Relaxed structures from a DFT study of C substituting for Si at the (011) twin boundary in MnP-type NiSi

They can include metastable forms and reference structures, such as a clean host or a free molecule. Learned potentials proposed many of the starting structures, and made any amorphous part.

A periodic cell (CNi48Si47), relaxed in r2SCAN:
96
Lattice="10.2221 0 0 0 10.034 0 0 0 11.1379" pbc="T T T"
Si 6.126 0.853 0.287
Si 0.995 4.139 0.331
Si 6.118 4.196 0.301
Si 6.118 7.544 0.301
Si 0.995 7.601 0.33
C 1.312 0.853 0.405
Ni 2.59 2.445 0.886
Ni 7.745 2.531 0.871
Ni 2.596 5.872 0.887
Ni 7.732 5.87 0.888
Ni 7.745 9.209 0.871
Ni 2.59 9.295 0.886
Ni 0.174 2.208 1.411
Ni 0.175 9.53 1.412
Ni 5.168 2.515 1.568
Ni 0.06 5.87 1.561
Ni 5.163 5.87 1.567
Ni 5.169 9.224 1.569
Si 3.555 4.176 2.129
Si 8.738 4.162 2.117
Si 3.555 7.565 2.13
Si 8.738 7.579 2.117
Si 3.591 0.853 2.208
Si 8.637 0.853 2.168
Si 1.732 2.504 3.087
Si 6.864 2.535 3.069
Si 1.737 5.87 3.075
Si 6.856 5.869 3.068
Si 1.732 9.236 3.087
Si 6.865 9.205 3.07
Ni 0.14 0.853 3.684
Ni 5.272 0.853 3.688
Ni 0.147 4.188 3.664
Ni 5.245 4.189 3.659
Ni 0.147 7.554 3.663
Ni 5.245 7.552 3.659
Ni 2.69 4.19 4.337
Ni 7.814 4.202 4.336
Ni 2.69 7.55 4.338
Ni 7.814 7.536 4.335
Ni 2.702 0.853 4.382
Ni 7.806 0.854 4.353
Si 9.406 2.532 4.939
Si 4.294 5.87 4.921
Si 9.418 5.87 4.936
Si 9.405 9.208 4.939
Si 4.294 2.526 4.954
Si 4.294 9.214 4.954
Si 1 0.853 5.881
Si 6.124 0.853 5.882
Si 1.022 4.197 5.869
Si 6.124 4.196 5.854
Si 1.022 7.543 5.868
Si 6.126 7.544 5.855
Ni 7.722 5.868 6.445
Ni 2.612 2.514 6.48
Ni 7.724 2.529 6.457
Ni 2.621 5.87 6.452
Ni 2.612 9.227 6.48
Ni 7.723 9.213 6.457
Ni 0.056 2.542 7.127
Ni 5.166 2.53 7.147
Ni 0.064 5.87 7.132
Ni 5.164 5.869 7.126
Ni 0.055 9.197 7.127
Ni 5.166 9.21 7.146
Si 8.685 0.853 7.715
Si 3.558 4.196 7.734
Si 8.676 4.204 7.724
Si 3.558 7.545 7.733
Si 8.675 7.535 7.723
Si 3.547 0.854 7.775
Si 6.838 5.87 8.644
Si 1.712 2.517 8.675
Si 6.853 2.531 8.658
Si 1.749 5.87 8.654
Si 1.712 9.222 8.674
Si 6.853 9.209 8.658
Ni 0.106 0.853 9.214
Ni 5.241 0.854 9.242
Ni 0.137 4.219 9.239
Ni 5.24 4.196 9.247
Ni 0.136 7.522 9.239
Ni 5.24 7.544 9.247
Ni 7.819 0.853 9.918
Ni 2.682 4.192 9.932
Ni 7.803 4.212 9.922
Ni 2.683 7.549 9.931
Ni 7.802 7.527 9.922
Ni 2.533 0.852 10.045
Si 4.281 2.514 10.513
Si 9.404 2.523 10.46
Si 4.281 5.87 10.514
Si 9.422 5.87 10.525
Si 4.282 9.227 10.513
Si 9.403 9.217 10.46

A periodic cell (CNi80Si79), relaxed in r2SCAN with the first 24 atoms held:
160
Lattice="5.111 6.4961 0 -5.111 6.4961 0 0 0 28.746" pbc="T T T"
Ni 1.278 2.086 0
Ni -1.278 2.733 0
Ni -1.278 5.334 0
Ni 3.833 5.334 0
Ni -3.833 5.981 0
Ni 1.278 5.981 0
Ni 1.278 8.582 0
Ni -1.278 9.229 0
Si -0.401 0.762 0.951
Si 0.401 4.01 0.951
Si -0.401 7.258 0.951
Si 0.401 10.507 0.951
Si -2.846 5.54 1.96
Si 2.265 5.54 1.96
Si -2.265 8.788 1.96
Si 2.846 8.788 1.96
Si -0.291 2.292 26.787
Si 0.291 5.54 26.787
Si -0.291 8.788 26.787
Si 0.291 12.036 26.787
Si -2.956 4.011 27.796
Si 2.155 4.01 27.796
Si -2.155 7.258 27.796
Si 2.956 7.258 27.796
Ni -1.215 4.214 2.69
Ni -3.89 7.463 2.696
Ni 1.22 7.463 2.694
Ni -1.217 10.71 2.693
Ni 1.32 3.669 3.077
Ni -1.314 6.916 3.074
Ni 3.799 6.916 3.075
Ni 1.319 10.164 3.075
Si -0.34 2.349 3.855
Si 0.348 5.599 3.855
Si -0.345 8.845 3.857
Si 0.353 12.094 3.854
Si -2.178 4.008 4.797
Si 2.93 4.01 4.802
Si -2.914 7.26 4.803
Si 2.195 7.256 4.8
Ni 1.251 2.712 5.613
Ni -1.234 5.958 5.606
Ni 3.882 5.958 5.6
Ni 1.25 9.208 5.597
Ni -1.305 2.126 5.941
Ni -3.779 5.376 5.94
Ni 1.324 5.377 5.938
Ni -1.31 8.627 5.953
Si 0.379 0.825 6.723
Si -0.357 4.075 6.724
Si 0.366 7.325 6.722
Si -0.345 10.573 6.719
Si -2.17 5.718 7.699
Si 2.934 5.717 7.681
Si -2.909 8.954 7.704
Si 2.211 8.964 7.678
Ni 1.25 4.418 8.451
Ni -1.23 7.655 8.514
Ni 3.899 7.668 8.461
Ni 1.26 10.912 8.469
Ni -1.294 3.828 8.817
Ni -3.779 7.079 8.815
Ni 1.329 7.084 8.779
Ni -1.3 10.32 8.799
Si 0.399 2.542 9.644
Si -0.334 5.766 9.646
Si 0.394 9.026 9.604
Si -0.363 12.277 9.588
Si 2.219 4.208 10.53
Si 2.933 7.481 10.536
Si -2.872 4.172 10.556
Si -2.234 7.412 10.593
Ni -3.866 6.085 11.308
Ni 1.306 6.164 11.258
Ni -1.256 9.328 11.299
Ni -1.186 2.901 11.403
Ni 3.771 5.569 11.689
Ni 1.352 8.821 11.712
Ni 1.247 2.52 11.837
Ni -1.15 5.41 11.811
Si -0.256 0.962 12.44
Si -0.255 7.438 12.408
Si 0.278 10.718 12.406
C -0.078 4 12.601
Si -2.965 5.734 13.411
Si 2.121 5.78 13.361
Si -2.153 8.981 13.412
Si 2.93 8.924 13.458
Ni 1.167 3.809 14.106
Ni -1.257 4.379 14.26
Ni -1.316 10.913 14.35
Ni -1.296 7.014 14.354
Ni 3.819 6.988 14.373
Ni -3.847 7.661 14.375
Ni 1.248 7.662 14.406
Ni 1.272 10.252 14.357
Si -0.389 2.484 15.325
Si 0.374 5.713 15.275
Si -0.432 8.994 15.308
Si 0.392 12.212 15.312
Si 2.207 4.138 16.193
Si -2.862 4.182 16.32
Si -2.286 7.424 16.32
Si 2.826 7.437 16.325
Ni -1.232 5.505 17.039
Ni 3.842 5.494 16.999
Ni 1.19 8.761 17.035
Ni 1.198 2.241 17.068
Ni -1.331 2.809 17.426
Ni -3.815 6.05 17.436
Ni 1.287 6.035 17.388
Ni -1.358 9.311 17.41
Si -0.378 0.86 18.196
Si 0.337 4.12 18.191
Si -0.363 7.379 18.19
Si 0.308 10.624 18.191
Si -2.197 5.731 19.148
Si 2.9 5.722 19.12
Si 2.168 8.981 19.141
Si -2.939 8.974 19.159
Ni -1.257 3.782 19.943
Ni -3.887 7.026 19.949
Ni 1.227 7.029 19.938
Ni -1.26 10.279 19.943
Ni 1.303 4.369 20.276
Ni -1.327 7.614 20.284
Ni 3.774 7.608 20.278
Ni 1.297 10.864 20.274
Si 0.345 2.42 21.06
Si -0.373 5.667 21.062
Si 0.348 8.919 21.06
Si -0.382 12.162 21.059
Si -2.205 4.043 22.025
Si 2.905 4.04 22.028
Si -2.929 7.291 22.029
Si 2.181 7.288 22.026
Ni -1.251 2.096 22.807
Ni -3.882 5.345 22.806
Ni 1.23 5.344 22.81
Ni -1.248 8.591 22.81
Ni 1.304 2.68 23.144
Ni -1.323 5.929 23.144
Ni 3.787 5.929 23.144
Ni 1.305 9.177 23.142
Si 0.359 0.733 23.947
Si -0.376 3.981 23.946
Si 0.361 7.23 23.947
Si -0.375 10.477 23.946
Si -2.906 5.588 24.894
Si 2.205 5.589 24.896
Si -2.215 8.837 24.896
Si 2.896 8.837 24.894
Ni 1.236 3.661 25.672
Ni -1.243 6.909 25.672
Ni 3.868 6.909 25.672
Ni 1.237 10.157 25.672
Ni -1.339 4.21 26.052
Ni -3.777 7.458 26.052
Ni 1.334 7.458 26.052
Ni -1.338 10.706 26.051

A periodic cell (CNi80Si79), relaxed in r2SCAN with the first 24 atoms held:
160
Lattice="5.111 6.4961 0 -5.111 6.4961 0 0 0 28.746" pbc="T T T"
Ni 1.278 2.086 0
Ni -1.278 2.733 0
Ni -1.278 5.334 0
Ni 3.833 5.334 0
Ni -3.833 5.981 0
Ni 1.278 5.981 0
Ni 1.278 8.582 0
Ni -1.278 9.229 0
Si -0.401 0.762 0.951
Si 0.401 4.01 0.951
Si -0.401 7.258 0.951
Si 0.401 10.507 0.951
Si -2.846 5.54 1.96
Si 2.265 5.54 1.96
Si -2.265 8.788 1.96
Si 2.846 8.788 1.96
Si -0.291 2.292 26.787
Si 0.291 5.54 26.787
Si -0.291 8.788 26.787
Si 0.291 12.036 26.787
Si -2.956 4.011 27.796
Si 2.155 4.01 27.796
Si -2.155 7.258 27.796
Si 2.956 7.258 27.796
Ni -1.218 4.212 2.695
Ni -3.892 7.461 2.697
Ni 1.219 7.461 2.692
Ni -1.217 10.709 2.694
Ni 1.317 3.665 3.076
Ni -1.315 6.912 3.075
Ni 3.796 6.912 3.074
Ni 1.317 10.162 3.075
Si -0.347 2.346 3.853
Si 0.347 5.595 3.852
Si -0.345 8.841 3.852
Si 0.347 12.09 3.855
Si -2.185 3.999 4.802
Si 2.925 3.996 4.799
Si -2.922 7.242 4.802
Si 2.191 7.246 4.797
Ni 1.243 2.695 5.602
Ni -1.238 5.947 5.606
Ni 3.87 5.946 5.602
Ni 1.244 9.195 5.6
Ni -1.313 2.114 5.942
Ni -3.793 5.361 5.944
Ni 1.32 5.362 5.938
Ni -1.315 8.609 5.939
Si 0.362 0.81 6.723
Si -0.358 4.061 6.721
Si 0.371 7.313 6.715
Si -0.364 10.558 6.722
Si -2.185 5.692 7.691
Si 2.919 5.701 7.687
Si -2.911 8.94 7.686
Si 2.202 8.955 7.684
Ni 1.244 4.399 8.467
Ni -1.228 7.634 8.464
Ni 3.87 7.642 8.485
Ni 1.237 10.895 8.464
Ni -1.303 3.821 8.808
Ni -3.798 7.05 8.803
Ni 1.321 7.064 8.803
Ni -1.321 10.316 8.809
Si 0.389 2.52 9.584
Si 0.362 9.011 9.588
Si -0.381 12.25 9.633
Si -0.304 5.752 9.653
Si -2.901 4.147 10.539
Si -2.207 7.387 10.532
Si 2.195 4.202 10.57
Si 2.887 7.39 10.559
Ni -1.224 2.831 11.279
Ni -3.871 6.074 11.309
Ni -1.257 9.333 11.309
Ni 1.329 6.081 11.624
Ni 1.35 2.293 11.688
Ni -1.321 5.511 11.705
Ni 1.331 8.777 11.679
Ni 3.738 5.551 11.804
Si -0.26 0.978 12.407
Si -0.367 7.475 12.37
Si 0.299 10.697 12.397
Si 0.281 4.168 12.47
Si -2.965 5.686 13.439
C 2.435 5.856 13.364
Si -2.184 8.936 13.439
Si 2.962 8.971 13.369
Ni 1.34 7.411 14
Ni -1.456 10.972 14.218
Ni 3.765 6.953 14.296
Ni 1.222 3.639 14.412
Ni -1.267 4.369 14.369
Ni -1.251 6.961 14.37
Ni -3.854 7.586 14.384
Ni 1.26 10.182 14.355
Si -0.443 2.407 15.309
Si 0.467 5.682 15.255
Si -0.377 8.939 15.272
Si 0.336 12.159 15.285
Si -2.864 4.186 16.307
Si 2.294 4.188 16.283
Si -2.261 7.446 16.307
Si 2.811 7.42 16.291
Ni 1.209 2.28 17.002
Ni -1.216 5.522 16.995
Ni 3.886 5.513 17.071
Ni 1.216 8.782 17.076
Ni -1.332 2.814 17.416
Ni -3.81 6.065 17.396
Ni 1.316 6.063 17.407
Ni -1.312 9.309 17.415
Si -0.346 0.896 18.189
Si 0.333 4.141 18.181
Si -0.344 7.378 18.183
Si 0.341 10.642 18.21
Si -2.195 5.742 19.118
Si -2.933 8.993 19.123
Si 2.915 5.749 19.155
Si 2.18 9.002 19.16
Ni -1.244 3.803 19.945
Ni -3.872 7.044 19.939
Ni 1.234 7.045 19.948
Ni -1.251 10.295 19.948
Ni 1.307 4.38 20.273
Ni -1.323 7.627 20.267
Ni 3.792 7.638 20.275
Ni 1.314 10.885 20.294
Si 0.362 2.435 21.055
Si -0.369 5.686 21.057
Si 0.353 8.934 21.062
Si -0.368 12.185 21.064
Si -2.195 4.056 22.032
Si 2.912 4.058 22.027
Si -2.919 7.301 22.023
Si 2.192 7.304 22.027
Ni -1.24 2.108 22.807
Ni -3.875 5.357 22.81
Ni 1.235 5.359 22.808
Ni -1.243 8.605 22.806
Ni 1.312 2.693 23.139
Ni -1.316 5.943 23.143
Ni 3.793 5.941 23.148
Ni 1.31 9.189 23.145
Si 0.366 0.745 23.946
Si -0.369 3.993 23.946
Si 0.365 7.242 23.948
Si -0.371 10.489 23.948
Si -2.902 5.592 24.894
Si 2.208 5.593 24.896
Si -2.212 8.84 24.893
Si 2.901 8.841 24.894
Ni 1.239 3.664 25.672
Ni -1.24 6.913 25.673
Ni 3.871 6.912 25.672
Ni 1.239 10.16 25.671
Ni -1.337 4.212 26.053
Ni -3.775 7.46 26.052
Ni 1.336 7.461 26.053
Ni -1.338 10.708 26.054

A periodic cell (CNi80Si79), relaxed in r2SCAN with the first 24 atoms held:
160
Lattice="5.111 6.4961 0 -5.111 6.4961 0 0 0 28.746" pbc="T T T"
Ni 1.278 2.086 0
Ni -1.278 2.733 0
Ni -1.278 5.334 0
Ni 3.833 5.334 0
Ni -3.833 5.981 0
Ni 1.278 5.981 0
Ni 1.278 8.582 0
Ni -1.278 9.229 0
Si -0.401 0.762 0.951
Si 0.401 4.01 0.951
Si -0.401 7.258 0.951
Si 0.401 10.507 0.951
Si -2.846 5.54 1.96
Si 2.265 5.54 1.96
Si -2.265 8.788 1.96
Si 2.846 8.788 1.96
Si -0.291 2.292 26.787
Si 0.291 5.54 26.787
Si -0.291 8.788 26.787
Si 0.291 12.036 26.787
Si -2.956 4.011 27.796
Si 2.155 4.01 27.796
Si -2.155 7.258 27.796
Si 2.956 7.258 27.796
Ni -1.215 4.214 2.693
Ni -3.89 7.463 2.696
Ni 1.221 7.463 2.696
Ni -1.216 10.71 2.694
Ni 1.32 3.668 3.077
Ni -1.313 6.916 3.074
Ni 3.799 6.916 3.075
Ni 1.32 10.164 3.076
Si -0.341 2.349 3.856
Si 0.352 5.598 3.856
Si -0.343 8.845 3.857
Si 0.352 12.094 3.854
Si -2.18 4.009 4.8
Si 2.933 4.01 4.803
Si -2.913 7.26 4.801
Si 2.196 7.256 4.801
Ni 1.252 2.711 5.61
Ni -1.232 5.96 5.601
Ni 3.882 5.958 5.602
Ni 1.251 9.206 5.603
Ni -1.306 2.127 5.944
Ni -3.781 5.377 5.943
Ni 1.328 5.377 5.945
Ni -1.306 8.627 5.952
Si 0.375 0.827 6.724
Si -0.354 4.077 6.72
Si 0.371 7.325 6.726
Si -0.341 10.573 6.727
Si -2.174 5.721 7.687
Si 2.935 5.717 7.686
Si -2.906 8.959 7.698
Si 2.207 8.972 7.689
Ni 1.254 4.417 8.467
Ni -1.224 7.665 8.497
Ni 3.888 7.667 8.469
Ni 1.265 10.919 8.494
Ni -1.293 3.833 8.808
Ni -3.776 7.074 8.811
Ni 1.334 7.084 8.8
Ni -1.295 10.326 8.804
Si 0.388 2.524 9.613
Si -0.353 5.782 9.599
Si 0.401 9.038 9.612
Si -0.362 12.284 9.602
Si 2.216 4.191 10.542
Si -2.832 4.188 10.585
Si -2.2 7.406 10.587
Si 2.922 7.47 10.558
Ni -3.855 6.104 11.317
Ni 1.268 6.082 11.305
Ni -1.24 9.342 11.306
Ni -1.165 2.894 11.376
Ni 3.775 5.581 11.706
Ni 1.361 8.815 11.723
Ni 1.285 2.485 11.777
Ni -1.099 5.415 11.788
C 0.461 4.278 12.209
Si -0.264 0.999 12.437
Si -0.274 7.471 12.421
Si 0.291 10.73 12.41
Si -2.929 5.718 13.407
Si 2.131 5.769 13.388
Si -2.155 8.98 13.421
Si 2.974 9.001 13.46
Ni 1.159 3.828 14.058
Ni -1.299 10.909 14.342
Ni -1.298 7.012 14.36
Ni 3.824 6.992 14.368
Ni -3.851 7.661 14.351
Ni 1.268 7.669 14.375
Ni 1.257 10.255 14.368
Ni -1.361 4.411 14.493
Si -0.362 2.501 15.306
Si 0.374 5.706 15.26
Si -0.43 8.986 15.308
Si 0.389 12.227 15.312
Si 2.203 4.127 16.169
Si -2.878 4.196 16.339
Si -2.293 7.428 16.322
Si 2.828 7.443 16.314
Ni -1.231 5.513 17.045
Ni 3.831 5.496 16.993
Ni 1.19 8.766 17.029
Ni 1.193 2.237 17.081
Ni -1.329 2.813 17.42
Ni 1.287 6.036 17.378
Ni -3.822 6.056 17.442
Ni -1.364 9.316 17.41
Si -0.389 0.862 18.193
Si 0.34 4.122 18.187
Si -0.361 7.383 18.183
Si 0.298 10.629 18.19
Si -2.199 5.736 19.147
Si 2.894 5.725 19.114
Si 2.168 8.986 19.135
Si -2.941 8.979 19.163
Ni -1.259 3.787 19.94
Ni -3.89 7.03 19.948
Ni 1.224 7.035 19.935
Ni -1.262 10.282 19.945
Ni 1.301 4.375 20.274
Ni -1.328 7.618 20.281
Ni 3.77 7.612 20.275
Ni 1.295 10.868 20.272
Si 0.341 2.425 21.06
Si -0.375 5.672 21.06
Si 0.348 8.923 21.058
Si -0.386 12.167 21.056
Si -2.207 4.046 22.023
Si 2.901 4.043 22.028
Si -2.931 7.296 22.027
Si 2.179 7.291 22.024
Ni -1.253 2.099 22.806
Ni -3.884 5.349 22.803
Ni 1.227 5.347 22.81
Ni -1.249 8.595 22.807
Ni 1.302 2.683 23.146
Ni -1.324 5.932 23.143
Ni 3.786 5.932 23.143
Ni 1.304 9.18 23.14
Si 0.358 0.736 23.946
Si -0.378 3.983 23.946
Si 0.359 7.233 23.945
Si -0.375 10.481 23.945
Si -2.908 5.589 24.892
Si 2.204 5.59 24.895
Si -2.215 8.838 24.895
Si 2.896 8.838 24.894
Ni 1.236 3.662 25.671
Ni -1.244 6.909 25.672
Ni 3.867 6.909 25.672
Ni 1.236 10.158 25.672
Ni -1.339 4.211 26.052
Ni -3.777 7.458 26.052
Ni 1.334 7.459 26.051
Ni -1.339 10.707 26.051

A slab (CNi80Si79), relaxed in r2SCAN with the first 24 atoms held:
160
Lattice="5.111 6.4961 0 -5.111 6.4961 0 0 0 40.47" pbc="T T F"
Si -0.293 2.347 19.711
Si 0.298 5.595 19.711
Si -0.293 8.843 19.711
Si 0.298 12.091 19.711
Si -2.95 4.055 20.719
Si 2.161 4.055 20.719
Si -2.156 7.303 20.719
Si 2.955 7.303 20.719
Ni 1.278 2.13 21.662
Ni -1.276 2.772 21.68
Ni -1.273 5.379 21.662
Ni 3.838 5.378 21.662
Ni -3.829 6.02 21.68
Ni 1.282 6.02 21.68
Ni 1.278 8.627 21.662
Ni -1.276 9.268 21.68
Si -0.399 0.802 22.62
Si 0.404 4.05 22.62
Si -0.399 7.298 22.62
Si 0.404 10.546 22.62
Si -2.842 5.568 23.636
Si 2.269 5.568 23.636
Si -2.263 8.816 23.636
Si 2.848 8.816 23.636
Si -2.956 5.701 6.501
Si 2.155 5.701 6.502
Si -2.15 8.949 6.503
Si 2.961 8.949 6.503
Ni 1.284 3.754 7.285
Ni -1.278 7.002 7.285
Ni 3.833 7.002 7.285
Ni 1.284 10.25 7.285
Ni -1.343 4.391 7.513
Ni -3.763 7.639 7.512
Ni 1.348 7.639 7.513
Ni -1.343 10.887 7.513
Si -0.347 2.453 8.211
Si 0.352 5.702 8.211
Si -0.346 8.95 8.211
Si 0.352 12.198 8.211
Si -2.885 4.216 9.261
Si 2.226 4.216 9.261
Si -2.221 7.464 9.26
Si 2.89 7.464 9.26
Ni 1.234 2.282 10.027
Ni -1.228 5.53 10.027
Ni 3.883 5.53 10.027
Ni 1.234 8.778 10.027
Ni -1.305 2.857 10.344
Ni -3.801 6.105 10.345
Ni 1.31 6.105 10.344
Ni -1.305 9.353 10.344
Si -0.355 0.92 11.129
Si 0.36 4.168 11.129
Si -0.355 7.416 11.129
Si 0.36 10.664 11.129
Si -2.197 5.81 12.093
Si 2.914 5.81 12.093
Si -2.909 9.058 12.093
Si 2.202 9.057 12.093
Ni -1.236 3.866 12.882
Ni -3.869 7.114 12.881
Ni 1.242 7.114 12.881
Ni -1.236 10.362 12.881
Ni 1.319 4.451 13.208
Ni -1.314 7.699 13.208
Ni 3.797 7.699 13.209
Ni 1.319 10.947 13.208
Si 0.365 2.506 13.998
Si -0.36 5.754 13.998
Si 0.365 9.003 13.998
Si -0.36 12.251 13.998
Si -2.194 4.115 14.962
Si 2.917 4.115 14.962
Si -2.912 7.363 14.962
Si 2.199 7.363 14.962
Ni -1.236 2.17 15.738
Ni -3.87 5.418 15.738
Ni 1.241 5.418 15.737
Ni -1.236 8.666 15.738
Ni 1.317 2.75 16.085
Ni -1.312 5.998 16.085
Ni 3.799 5.998 16.085
Ni 1.317 9.246 16.085
Si 0.369 0.803 16.875
Si -0.363 4.051 16.876
Si 0.369 7.3 16.876
Si -0.363 10.547 16.876
Si -2.904 5.648 17.825
Si 2.207 5.648 17.825
Si -2.202 8.896 17.825
Si 2.909 8.896 17.825
Ni 1.243 3.716 18.601
Ni -1.238 6.964 18.601
Ni 3.874 6.964 18.6
Ni 1.243 10.213 18.601
Ni -1.333 4.271 18.977
Ni -3.772 7.519 18.977
Ni 1.339 7.518 18.977
Ni -1.333 10.767 18.976
Ni -1.216 4.238 24.357
Ni -3.89 7.486 24.356
Ni 1.221 7.489 24.355
Ni -1.214 10.735 24.357
Ni 1.318 3.692 24.744
Ni -1.312 6.94 24.743
Ni 3.799 6.94 24.744
Ni 1.317 10.188 24.744
Si -0.341 2.372 25.515
Si 0.347 5.621 25.511
Si -0.339 8.867 25.518
Si 0.346 12.115 25.52
Si -2.189 4.022 26.466
Si 2.927 4.02 26.465
Si -2.916 7.268 26.464
Si 2.189 7.272 26.465
Ni 1.243 2.718 27.264
Ni -1.233 5.964 27.264
Ni 3.868 5.965 27.27
Ni 1.241 9.216 27.275
Ni -1.32 2.138 27.598
Ni -3.792 5.384 27.605
Ni 1.321 5.386 27.59
Ni -1.312 8.632 27.6
Si 0.351 0.832 28.365
Si -0.347 4.078 28.375
Si 0.355 7.327 28.387
Si -0.353 10.575 28.392
Si -2.186 5.69 29.339
Si 2.911 5.681 29.347
Si -2.91 8.933 29.338
Si 2.197 8.94 29.353
Ni 1.248 4.368 30.133
Ni 3.857 7.617 30.132
Ni -1.253 7.641 30.155
Ni 1.262 10.874 30.153
Ni -1.314 3.797 30.439
Ni -3.781 7.021 30.418
Ni 1.335 7.055 30.454
Ni -1.332 10.297 30.456
Si 0.354 2.453 31.157
Si -0.343 5.766 31.163
Si 0.337 8.992 31.226
Si -0.341 12.233 31.211
Si -2.893 3.96 32.293
Si 2.176 3.966 32.302
Si -2.244 7.224 32.299
Si 2.9 7.221 32.299
Ni -3.907 5.905 32.947
Ni -1.111 2.719 32.963
Ni 1.181 5.832 33.001
Ni -1.23 9.153 32.964
Ni 1.213 2.123 33.242
Ni -1.151 5.18 33.152
Ni 3.83 5.259 33.184
Ni 1.273 8.504 33.198
C 0.361 3.947 33.305
Si -0.422 7.21 33.95
Si -0.413 0.698 33.982
Si 0.395 10.456 33.987

A slab (CNi80Si79), relaxed in r2SCAN with the first 24 atoms held:
160
Lattice="5.111 6.4961 0 -5.111 6.4961 0 0 0 40.47" pbc="T T F"
Si -0.293 2.347 19.711
Si 0.298 5.595 19.711
Si -0.293 8.843 19.711
Si 0.298 12.091 19.711
Si -2.95 4.055 20.719
Si 2.161 4.055 20.719
Si -2.156 7.303 20.719
Si 2.955 7.303 20.719
Ni 1.278 2.13 21.662
Ni -1.276 2.772 21.68
Ni -1.273 5.379 21.662
Ni 3.838 5.378 21.662
Ni -3.829 6.02 21.68
Ni 1.282 6.02 21.68
Ni 1.278 8.627 21.662
Ni -1.276 9.268 21.68
Si -0.399 0.802 22.62
Si 0.404 4.05 22.62
Si -0.399 7.298 22.62
Si 0.404 10.546 22.62
Si -2.842 5.568 23.636
Si 2.269 5.568 23.636
Si -2.263 8.816 23.636
Si 2.848 8.816 23.636
Si -2.955 5.708 6.502
Si 2.156 5.708 6.502
Si -2.15 8.956 6.503
Si 2.962 8.956 6.503
Ni 1.284 3.761 7.286
Ni -1.278 7.009 7.285
Ni 3.833 7.009 7.285
Ni 1.284 10.257 7.286
Ni -1.342 4.398 7.514
Ni -3.762 7.646 7.513
Ni 1.349 7.646 7.513
Ni -1.342 10.894 7.514
Si -0.346 2.46 8.211
Si 0.353 5.709 8.211
Si -0.346 8.957 8.211
Si 0.353 12.205 8.211
Si -2.885 4.222 9.261
Si 2.226 4.223 9.261
Si -2.22 7.47 9.261
Si 2.891 7.47 9.261
Ni 1.234 2.288 10.027
Ni -1.227 5.536 10.027
Ni 3.884 5.537 10.027
Ni 1.234 8.784 10.027
Ni -1.304 2.864 10.345
Ni -3.8 6.112 10.345
Ni 1.31 6.112 10.345
Ni -1.304 9.36 10.344
Si -0.354 0.927 11.129
Si 0.361 4.175 11.129
Si -0.354 7.423 11.129
Si 0.361 10.671 11.129
Si -2.196 5.815 12.093
Si 2.915 5.816 12.093
Si -2.908 9.063 12.093
Si 2.203 9.063 12.093
Ni -1.236 3.872 12.882
Ni -3.869 7.12 12.882
Ni 1.242 7.12 12.882
Ni -1.236 10.368 12.881
Ni 1.319 4.456 13.209
Ni -1.313 7.704 13.209
Ni 3.797 7.704 13.209
Ni 1.319 10.952 13.209
Si 0.365 2.512 13.998
Si -0.36 5.76 13.998
Si 0.365 9.008 13.998
Si -0.36 12.256 13.998
Si -2.194 4.119 14.962
Si 2.917 4.119 14.962
Si -2.912 7.367 14.962
Si 2.199 7.367 14.962
Ni -1.236 2.173 15.738
Ni -3.87 5.421 15.738
Ni 1.241 5.421 15.737
Ni -1.236 8.669 15.738
Ni 1.317 2.753 16.085
Ni -1.312 6.001 16.085
Ni 3.799 6.001 16.085
Ni 1.317 9.25 16.086
Si 0.369 0.806 16.876
Si -0.363 4.054 16.876
Si 0.369 7.302 16.876
Si -0.364 10.55 16.876
Si -2.904 5.649 17.825
Si 2.207 5.649 17.825
Si -2.202 8.897 17.825
Si 2.909 8.897 17.825
Ni 1.242 3.717 18.601
Ni -1.237 6.965 18.601
Ni 3.874 6.965 18.601
Ni 1.243 10.213 18.601
Ni -1.334 4.271 18.978
Ni -3.772 7.519 18.977
Ni 1.339 7.519 18.978
Ni -1.334 10.767 18.977
Ni 1.219 7.489 24.348
Ni -1.217 4.236 24.354
Ni -3.89 7.486 24.356
Ni -1.216 10.732 24.362
Ni 1.319 3.693 24.746
Ni -1.316 6.942 24.742
Ni 3.8 6.94 24.746
Ni 1.316 10.185 24.742
Si -0.335 2.369 25.519
Si 0.34 5.623 25.497
Si -0.339 8.863 25.523
Si 0.344 12.113 25.515
Si -2.188 4.008 26.463
Si 2.932 4.006 26.473
Si -2.922 7.262 26.466
Si 2.194 7.258 26.459
Ni 1.246 2.705 27.276
Ni -1.241 5.958 27.262
Ni 3.875 5.955 27.28
Ni 1.249 9.198 27.27
Ni -1.315 2.118 27.593
Ni -3.79 5.37 27.591
Ni 1.321 5.376 27.551
Ni -1.314 8.616 27.606
Si -0.354 4.067 28.343
Si 0.364 0.816 28.387
Si 0.364 7.304 28.375
Si -0.334 10.555 28.373
Si -2.204 5.642 29.337
Si 2.901 5.636 29.35
Si -2.921 8.906 29.372
Si 2.194 8.888 29.358
Ni 1.192 4.349 30.029
Ni -1.251 7.571 30.114
Ni 3.881 7.584 30.134
Ni 1.257 10.824 30.151
Ni -1.314 3.741 30.416
Ni 1.332 7 30.442
Ni -1.317 10.233 30.367
Ni -3.788 6.988 30.452
Si 0.403 2.481 31.173
Si -0.316 5.673 31.161
Si 0.276 8.934 31.231
Si -0.371 12.145 31.185
Si -2.863 3.834 32.239
Si 2.924 7.118 32.235
Si -2.151 7.101 32.253
Ni 1.3 5.703 32.809
Ni -1.136 2.533 32.897
Ni -3.893 5.779 32.852
Ni 1.352 1.928 33.117
Ni -1.209 5.133 33.132
Ni 3.718 5.055 33.134
Ni 1.272 8.398 33.141
Ni -1.331 9.11 33.054
C 2.235 3.807 33.275
Si -0.357 0.565 33.877
Si 0.477 3.846 33.934
Si -0.309 7.04 33.914
Si 0.419 10.366 33.904
